Relaxed structures: Fd-3m YNi2(110) on P63/mmc Ru(0001)

2 cells of YNi2(110) on 11 of Ru(0001), with [001] along [5-4-10]; the film is strained by +1.9% and −4.5% in the plane and +1.2% along its normal. The learned potential PET-MAD placed the film on the substrate, for up to three pairs of terminations. DFT then relaxed up to 6 Å on each side of the interface, with the rest of the substrate held and the rest of the film rigid, and the same atoms of each slab alone.

The interface (40 Ni, 66 Ru and 20 Y atoms), relaxed in r2SCAN+rVV10:
126
Lattice="-1.3496 7.0126 0 -9.4471 -2.3375 0 0 0 38.4" pbc="T T F"
Ru -9.446 -0.78 7.347
Ru -6.747 -0.78 7.347
Ru -4.048 -0.78 7.347
Ru -8.097 1.557 7.347
Ru -5.398 1.557 7.347
Ru -2.698 1.557 7.347
Ru -9.446 3.895 7.347
Ru -6.747 3.895 7.347
Ru -4.048 3.895 7.347
Ru -1.349 3.895 7.347
Ru -2.698 6.232 7.347
Ru -8.097 -1.558 9.399
Ru -9.447 0.78 9.399
Ru -6.748 0.779 9.399
Ru -4.049 0.78 9.399
Ru -1.349 0.779 9.399
Ru -8.097 3.117 9.399
Ru -5.398 3.117 9.399
Ru -2.699 3.117 9.399
Ru -6.748 5.455 9.399
Ru -4.049 5.455 9.399
Ru -1.349 5.455 9.399
Ru -9.448 -0.78 11.551
Ru -6.749 -0.78 11.551
Ru -4.049 -0.78 11.551
Ru -8.098 1.557 11.551
Ru -5.399 1.557 11.551
Ru -2.7 1.557 11.551
Ru -9.448 3.895 11.551
Ru -6.749 3.895 11.551
Ru -4.049 3.895 11.551
Ru -1.35 3.895 11.551
Ru -2.7 6.232 11.551
Ru -8.092 -1.576 13.697
Ru -9.443 0.786 13.7
Ru -6.752 0.777 13.698
Ru -4.047 0.779 13.702
Ru -1.364 0.764 13.702
Ru -8.103 3.111 13.692
Ru -5.402 3.111 13.698
Ru -2.685 3.111 13.688
Ru -6.744 5.447 13.686
Ru -4.045 5.458 13.695
Ru -1.347 5.452 13.699
Ru -9.452 -0.789 15.761
Ru -6.741 -0.787 15.792
Ru -4.048 -0.772 15.819
Ru -8.078 1.564 15.835
Ru -5.398 1.556 15.816
Ru -2.7 1.572 15.839
Ru -6.756 3.894 15.811
Ru -4.04 3.886 15.78
Ru -1.348 3.915 15.837
Ru -2.681 6.224 15.843
Ru -9.463 3.867 15.867
Ru -8.115 -1.527 17.835
Ru -9.406 0.706 17.829
Ru -6.721 0.754 17.902
Ru -4.027 0.794 17.946
Ru -1.362 0.801 17.879
Ru -5.373 3.193 17.857
Ru -2.692 3.161 17.898
Ru -6.772 5.401 17.873
Ru -4.128 5.41 17.85
Ru -8.078 3.124 17.986
Ru -1.358 5.498 18.027
Ni -2.255 -0.518 19.842
Ni -5.513 2.018 19.842
Ni -0.963 3.624 19.818
Ni -8.342 5.082 19.846
Ni -4.587 4.266 20.383
Y -9.549 -1.581 20.569
Y -4.873 -0.529 20.562
Y -7.775 0.933 20.55
Y -2.956 2.056 20.605
Ni -9.345 3.167 20.815
Ni -6.909 3.621 20.865
Ni -2.295 5.012 20.997
Ni -2.436 -0.566 22.198
Ni -5.431 2.2 22.181
Ni -0.738 3.424 22.168
Ni -8.467 5.215 22.182
Y -7.952 2.525 23.297
Y -3.243 3.714 23.288
Y -5.973 4.925 23.281
Y -1.26 6.13 23.323
Ni -8.652 -0.355 23.353
Ni -6.286 0.215 23.36
Ni -3.937 0.818 23.403
Ni -1.581 1.417 23.369
Ni -5.457 2.288 24.649
Ni -0.731 3.451 24.64
Ni -8.477 5.196 24.65
Ni -3.767 6.365 24.655
Y -4.92 -0.362 25.886
Y -7.668 0.832 25.886
Y -0.197 0.806 25.886
Y -2.944 2.001 25.886
Ni -9.332 3.153 25.885
Ni -6.968 3.743 25.887
Ni -4.609 4.321 25.885
Ni -2.245 4.911 25.887
Ni -5.444 2.256 27.143
Ni -0.72 3.425 27.143
Ni -8.493 5.224 27.141
Ni -3.77 6.393 27.141
Y -7.941 2.535 28.356
Y -3.217 3.704 28.356
Y -5.996 4.948 28.356
Y -1.272 6.117 28.356
Ni -8.659 -0.35 28.474
Ni -6.299 0.233 28.504
Ni -3.935 0.819 28.474
Ni -1.575 1.401 28.504
Ni -7.159 -1.707 29.739
Ni -2.435 -0.538 29.739
Ni -5.432 2.176 29.739
Ni -0.708 3.345 29.739
Ni -9.335 3.153 30.606
Ni -4.612 4.322 30.606
Ni -6.974 3.74 30.681
Ni -2.25 4.909 30.681
Y -4.858 -0.589 31.084
Y -0.134 0.58 31.084
Y -7.726 1.065 31.089
Y -3.002 2.234 31.089

The strained slab of Fd-3m YNi2(110) alone (40 Ni and 20 Y atoms), relaxed in r2SCAN+rVV10:
60
Lattice="-1.3496 7.0126 0 -9.4471 -2.3375 0 0 0 25.6" pbc="T T F"
Ni -5.467 2.338 7.131
Ni -0.747 3.506 7.131
Ni -8.478 5.149 7.13
Ni -3.755 6.318 7.131
Y -4.91 -0.481 7.886
Y -0.184 0.688 7.882
Y -7.689 0.957 7.883
Y -2.964 2.12 7.895
Ni -9.335 3.159 8.335
Ni -6.973 3.743 8.329
Ni -4.612 4.328 8.337
Ni -2.25 4.913 8.33
Ni -7.152 -1.758 9.443
Ni -2.429 -0.59 9.444
Ni -5.446 2.234 9.444
Ni -0.722 3.402 9.444
Ni -8.661 -0.347 10.672
Ni -6.299 0.237 10.655
Ni -3.937 0.822 10.672
Ni -1.576 1.407 10.655
Y -7.956 2.522 10.692
Y -3.232 3.694 10.695
Y -5.993 4.965 10.693
Y -1.268 6.136 10.692
Ni -5.454 2.273 11.952
Ni -0.729 3.442 11.951
Ni -8.494 5.215 11.951
Ni -3.771 6.384 11.952
Y -4.924 -0.359 13.221
Y -7.671 0.835 13.221
Y -0.201 0.81 13.221
Y -2.948 2.004 13.221
Ni -9.336 3.156 13.22
Ni -6.972 3.746 13.222
Ni -4.613 4.325 13.22
Ni -2.249 4.915 13.222
Ni -5.448 2.26 14.478
Ni -0.724 3.429 14.478
Ni -8.497 5.228 14.476
Ni -3.774 6.397 14.476
Y -7.945 2.538 15.691
Y -3.221 3.707 15.691
Y -6 4.952 15.692
Y -1.276 6.12 15.692
Ni -8.662 -0.346 15.81
Ni -6.302 0.236 15.839
Ni -3.939 0.823 15.81
Ni -1.579 1.405 15.839
Ni -7.162 -1.704 17.075
Ni -2.439 -0.535 17.075
Ni -5.436 2.18 17.074
Ni -0.712 3.349 17.074
Ni -9.339 3.157 17.941
Ni -4.616 4.326 17.941
Ni -6.978 3.743 18.016
Ni -2.254 4.912 18.016
Y -4.861 -0.586 18.42
Y -0.138 0.583 18.42
Y -7.73 1.069 18.425
Y -3.006 2.237 18.425

The interface (40 Ni, 66 Ru and 20 Y atoms), relaxed in r2SCAN+rVV10:
126
Lattice="-1.3496 7.0126 0 -9.4471 -2.3375 0 0 0 38.4" pbc="T T F"
Ru -9.446 -0.78 7.081
Ru -6.747 -0.78 7.081
Ru -4.048 -0.78 7.081
Ru -8.097 1.557 7.081
Ru -5.398 1.557 7.081
Ru -2.698 1.557 7.081
Ru -9.446 3.895 7.081
Ru -6.747 3.895 7.081
Ru -4.048 3.895 7.081
Ru -1.349 3.895 7.081
Ru -2.698 6.232 7.081
Ru -8.097 -1.558 9.133
Ru -9.447 0.78 9.133
Ru -6.748 0.779 9.133
Ru -4.049 0.78 9.133
Ru -1.349 0.779 9.133
Ru -8.097 3.117 9.133
Ru -5.398 3.117 9.133
Ru -2.699 3.117 9.133
Ru -6.748 5.455 9.133
Ru -4.049 5.455 9.133
Ru -1.349 5.455 9.133
Ru -9.448 -0.78 11.285
Ru -6.749 -0.78 11.285
Ru -4.049 -0.78 11.285
Ru -8.098 1.557 11.285
Ru -5.399 1.557 11.285
Ru -2.7 1.557 11.285
Ru -9.448 3.895 11.285
Ru -6.749 3.895 11.285
Ru -4.049 3.895 11.285
Ru -1.35 3.895 11.285
Ru -2.7 6.232 11.285
Ru -8.089 -1.573 13.423
Ru -9.454 0.795 13.427
Ru -6.741 0.78 13.416
Ru -4.053 0.774 13.441
Ru -1.373 0.771 13.424
Ru -8.098 3.127 13.424
Ru -5.389 3.115 13.441
Ru -2.712 3.107 13.439
Ru -6.739 5.447 13.428
Ru -4.044 5.445 13.434
Ru -1.347 5.463 13.429
Ru -9.456 -0.787 15.471
Ru -6.736 -0.764 15.517
Ru -8.084 1.589 15.51
Ru -1.396 3.91 15.543
Ru -4.036 -0.79 15.56
Ru -5.398 1.568 15.585
Ru -2.725 1.58 15.571
Ru -9.434 3.87 15.573
Ru -6.766 3.868 15.561
Ru -4.031 3.891 15.593
Ru -2.696 6.22 15.564
Ru -8.145 -1.505 17.545
Ru -9.445 0.79 17.471
Ru -6.816 0.775 17.616
Ru -4.043 0.753 17.632
Ru -1.304 0.835 17.58
Ru -6.839 5.403 17.56
Ru -5.41 3.173 17.68
Ru -4.004 5.442 17.672
Ru -1.369 5.436 17.707
Ru -8.098 3.088 17.793
Ru -2.732 3.084 17.812
Ni -9.312 -2.284 19.505
Ni -4.293 -1.045 19.461
Y -9.766 0.567 20.048
Ni -6.767 3.809 20.003
Ni -4.276 4.142 19.974
Y -5.29 1.594 20.06
Y -7.013 -1.063 20.171
Y -2.334 0.439 20.242
Ni -9.078 3.192 20.24
Ni -2.095 4.95 20.195
Ni -7.615 1.742 21.593
Ni -2.886 2.928 21.569
Ni -10.631 4.605 21.749
Ni -5.896 5.763 21.691
Y -5.372 3.13 22.74
Ni -8.443 -0.336 22.796
Ni -6.082 0.246 22.791
Ni -3.736 0.84 22.816
Ni -1.356 1.445 22.829
Y -10.118 1.966 22.787
Y -8.119 4.338 22.812
Y -3.421 5.539 22.772
Ni -7.593 1.701 24.084
Ni -2.89 2.886 24.078
Ni -10.645 4.646 24.147
Ni -5.916 5.801 24.125
Y -7.072 -0.925 25.353
Y -2.348 0.244 25.353
Y -9.819 0.269 25.353
Y -5.095 1.438 25.353
Ni -9.12 3.18 25.353
Ni -6.76 3.759 25.352
Ni -4.396 4.348 25.353
Ni -2.036 4.927 25.352
Ni -7.6 1.709 26.614
Ni -2.876 2.878 26.614
Ni -10.641 4.653 26.585
Ni -5.917 5.822 26.585
Y -8.14 4.39 27.846
Y -3.417 5.559 27.846
Ni -8.454 -0.322 27.935
Ni -6.09 0.264 27.908
Ni -3.73 0.847 27.935
Ni -1.367 1.433 27.908
Y -10.094 1.961 27.866
Y -5.371 3.13 27.866
Ni -10.656 4.69 29.064
Ni -5.933 5.858 29.064
Ni -7.582 1.607 29.213
Ni -2.859 2.776 29.213
Ni -9.103 3.16 30.197
Ni -6.763 3.777 30.153
Ni -4.38 4.329 30.197
Ni -2.039 4.946 30.153
Y -9.918 0.458 30.65
Y -5.195 1.627 30.65
Y -7.079 -1.123 30.651
Y -2.356 0.046 30.651
Ni -10.645 4.633 31.355
Ni -5.922 5.801 31.355

The strained slab of Fd-3m YNi2(110) alone (40 Ni and 20 Y atoms), relaxed in r2SCAN+rVV10:
60
Lattice="-1.3496 7.0126 0 -9.4471 -2.3375 0 0 0 25.6" pbc="T T F"
Ni -10.674 4.633 6.762
Ni -5.95 5.801 6.762
Y -9.934 0.452 7.468
Y -5.211 1.62 7.469
Y -7.101 -1.086 7.6
Y -2.377 0.084 7.602
Ni -9.114 3.169 7.935
Ni -4.391 4.338 7.936
Ni -6.768 3.777 7.987
Ni -2.045 4.946 7.987
Ni -7.602 1.616 8.909
Ni -2.878 2.785 8.909
Ni -10.649 4.672 9.059
Ni -5.926 5.841 9.059
Ni -8.455 -0.335 10.213
Ni -6.1 0.255 10.222
Ni -3.732 0.834 10.213
Ni -1.377 1.423 10.222
Y -10.095 1.941 10.266
Y -5.372 3.11 10.266
Y -8.139 4.367 10.334
Y -3.416 5.536 10.334
Ni -7.603 1.704 11.525
Ni -2.88 2.873 11.525
Ni -10.654 4.666 11.544
Ni -5.931 5.835 11.544
Y -7.077 -0.915 12.806
Y -9.824 0.279 12.806
Y -2.354 0.253 12.806
Y -5.101 1.448 12.806
Ni -9.125 3.19 12.807
Ni -6.765 3.769 12.805
Ni -4.402 4.358 12.807
Ni -2.042 4.937 12.805
Ni -10.646 4.663 14.039
Ni -5.923 5.831 14.039
Ni -7.606 1.719 14.068
Ni -2.882 2.887 14.068
Y -10.1 1.971 15.319
Y -5.376 3.14 15.319
Y -8.146 4.4 15.3
Y -3.422 5.569 15.3
Ni -8.459 -0.312 15.388
Ni -6.096 0.274 15.362
Ni -3.736 0.857 15.388
Ni -1.373 1.443 15.362
Ni -10.662 4.699 16.518
Ni -5.938 5.868 16.518
Ni -7.588 1.617 16.667
Ni -2.864 2.786 16.667
Ni -6.768 3.787 17.607
Ni -2.045 4.955 17.607
Ni -9.109 3.17 17.65
Ni -4.385 4.339 17.65
Y -7.085 -1.113 18.104
Y -2.361 0.056 18.104
Y -9.924 0.468 18.103
Y -5.2 1.636 18.103
Ni -10.651 4.643 18.808
Ni -5.927 5.811 18.808

The interface (40 Ni, 66 Ru and 20 Y atoms), relaxed in r2SCAN+rVV10:
126
Lattice="-1.3496 7.0126 0 -9.4471 -2.3375 0 0 0 38.4" pbc="T T F"
Ru -9.446 -0.78 7.226
Ru -6.747 -0.78 7.226
Ru -4.048 -0.78 7.226
Ru -8.097 1.557 7.226
Ru -5.398 1.557 7.226
Ru -2.698 1.557 7.226
Ru -9.446 3.895 7.226
Ru -6.747 3.895 7.226
Ru -4.048 3.895 7.226
Ru -1.349 3.895 7.226
Ru -2.698 6.232 7.226
Ru -8.097 -1.558 9.278
Ru -9.447 0.78 9.278
Ru -6.748 0.779 9.278
Ru -4.049 0.78 9.278
Ru -1.349 0.779 9.278
Ru -8.097 3.117 9.278
Ru -5.398 3.117 9.278
Ru -2.699 3.117 9.278
Ru -6.748 5.455 9.278
Ru -4.049 5.455 9.278
Ru -1.349 5.455 9.278
Ru -9.448 -0.78 11.43
Ru -6.749 -0.78 11.43
Ru -4.049 -0.78 11.43
Ru -8.098 1.557 11.43
Ru -5.399 1.557 11.43
Ru -2.7 1.557 11.43
Ru -9.448 3.895 11.43
Ru -6.749 3.895 11.43
Ru -4.049 3.895 11.43
Ru -1.35 3.895 11.43
Ru -2.7 6.232 11.43
Ru -8.091 -1.56 13.576
Ru -9.453 0.772 13.57
Ru -6.739 0.777 13.579
Ru -4.052 0.776 13.573
Ru -1.346 0.77 13.568
Ru -8.104 3.131 13.584
Ru -5.401 3.102 13.584
Ru -2.701 3.112 13.577
Ru -6.743 5.46 13.579
Ru -4.05 5.451 13.58
Ru -1.346 5.455 13.575
Ru -9.427 -0.787 15.681
Ru -6.745 -0.79 15.696
Ru -4.047 -0.774 15.706
Ru -2.701 1.54 15.67
Ru -8.098 1.568 15.655
Ru -5.372 1.551 15.746
Ru -9.488 3.917 15.739
Ru -6.741 3.914 15.685
Ru -4.067 3.888 15.713
Ru -1.351 3.918 15.67
Ru -2.689 6.2 15.684
Ru -1.342 0.705 17.709
Ru -9.451 0.797 17.708
Ru -6.837 0.807 17.722
Ru -2.639 3.069 17.707
Ru -8.101 3.196 17.709
Ru -3.96 0.778 17.843
Ru -5.478 3.094 17.819
Ru -6.761 5.436 17.801
Ru -4.052 5.449 17.788
Ru -8.098 -1.529 17.899
Ru -1.397 5.395 17.941
Ni -7.815 4.93 20.003
Ni -5.431 5.58 19.981
Ni -3.038 6.182 19.972
Y -5.651 0.75 20.131
Y -0.973 1.928 20.114
Y -8.511 2.108 20.13
Y -3.782 3.424 20.107
Ni -10.141 4.357 20.098
Ni -7.902 -0.661 21.4
Ni -3.189 0.533 21.387
Ni -6.279 3.564 21.366
Ni -1.585 4.746 21.405
Ni -9.465 0.876 22.596
Ni -7.093 1.461 22.625
Ni -4.738 2.052 22.614
Ni -2.386 2.632 22.623
Y -5.444 -0.878 22.657
Y -0.707 0.313 22.66
Y -8.767 3.774 22.657
Y -4.047 4.976 22.663
Ni -7.951 -0.563 23.899
Ni -3.226 0.605 23.897
Ni -6.253 3.492 23.893
Ni -1.53 4.656 23.899
Y -5.726 0.867 25.169
Y -1.003 2.036 25.169
Y -8.474 2.061 25.169
Y -3.75 3.23 25.169
Ni -10.138 4.382 25.168
Ni -7.775 4.972 25.169
Ni -5.415 5.551 25.168
Ni -3.051 6.141 25.169
Ni -7.943 -0.577 26.41
Ni -3.219 0.592 26.41
Ni -6.258 3.504 26.412
Ni -1.535 4.673 26.412
Y -5.445 -0.82 27.698
Y -0.721 0.349 27.698
Ni -9.465 0.879 27.692
Ni -7.104 1.463 27.721
Ni -4.741 2.048 27.692
Ni -2.381 2.631 27.721
Y -8.754 3.748 27.699
Y -4.031 4.917 27.699
Ni -7.969 -0.515 28.904
Ni -3.246 0.654 28.904
Ni -6.233 3.442 28.906
Ni -1.509 4.611 28.906
Ni -10.139 4.386 30.026
Ni -7.777 4.97 30.015
Ni -5.415 5.555 30.026
Ni -3.053 6.139 30.015
Y -5.706 0.723 30.561
Y -0.982 1.891 30.561
Y -8.49 2.208 30.56
Y -3.767 3.377 30.56
Ni -7.913 -0.659 31.211
Ni -3.19 0.51 31.211
Ni -6.282 3.594 31.213
Ni -1.559 4.763 31.213

The strained slab of Fd-3m YNi2(110) alone (40 Ni and 20 Y atoms), relaxed in r2SCAN+rVV10:
60
Lattice="-1.3496 7.0126 0 -9.4471 -2.3375 0 0 0 25.6" pbc="T T F"
Y -5.67 0.653 7.189
Y -0.947 1.822 7.189
Y -8.531 2.288 7.186
Y -3.808 3.457 7.186
Ni -10.139 4.391 7.642
Ni -7.777 4.975 7.56
Ni -5.416 5.559 7.642
Ni -3.054 6.144 7.56
Ni -7.95 -0.489 8.512
Ni -3.227 0.68 8.512
Ni -6.252 3.426 8.511
Ni -1.528 4.595 8.511
Ni -7.101 1.468 9.749
Ni -2.378 2.637 9.749
Ni -9.463 0.884 9.767
Ni -4.739 2.053 9.767
Y -5.452 -0.832 9.905
Y -0.728 0.337 9.905
Y -8.749 3.769 9.904
Y -4.026 4.938 9.904
Ni -7.955 -0.544 11.104
Ni -3.231 0.625 11.104
Ni -6.247 3.48 11.104
Ni -1.524 4.649 11.104
Y -5.726 0.872 12.382
Y -1.003 2.041 12.382
Y -8.473 2.066 12.382
Y -3.75 3.235 12.382
Ni -10.138 4.387 12.381
Ni -7.774 4.977 12.382
Ni -5.415 5.556 12.381
Ni -3.051 6.146 12.382
Ni -7.942 -0.572 13.623
Ni -3.219 0.597 13.623
Ni -6.258 3.509 13.625
Ni -1.534 4.678 13.625
Y -5.445 -0.815 14.911
Y -0.721 0.354 14.911
Ni -9.464 0.884 14.905
Ni -7.104 1.468 14.934
Ni -4.741 2.053 14.905
Ni -2.38 2.637 14.934
Y -8.754 3.754 14.912
Y -4.03 4.922 14.912
Ni -7.969 -0.51 16.117
Ni -3.245 0.659 16.117
Ni -6.233 3.447 16.119
Ni -1.509 4.616 16.119
Ni -10.139 4.391 17.239
Ni -7.776 4.975 17.228
Ni -5.415 5.56 17.239
Ni -3.053 6.144 17.228
Y -5.706 0.728 17.774
Y -0.982 1.897 17.774
Y -8.49 2.213 17.773
Y -3.766 3.382 17.773
Ni -7.913 -0.653 18.424
Ni -3.189 0.515 18.424
Ni -6.282 3.599 18.427
Ni -1.558 4.768 18.427
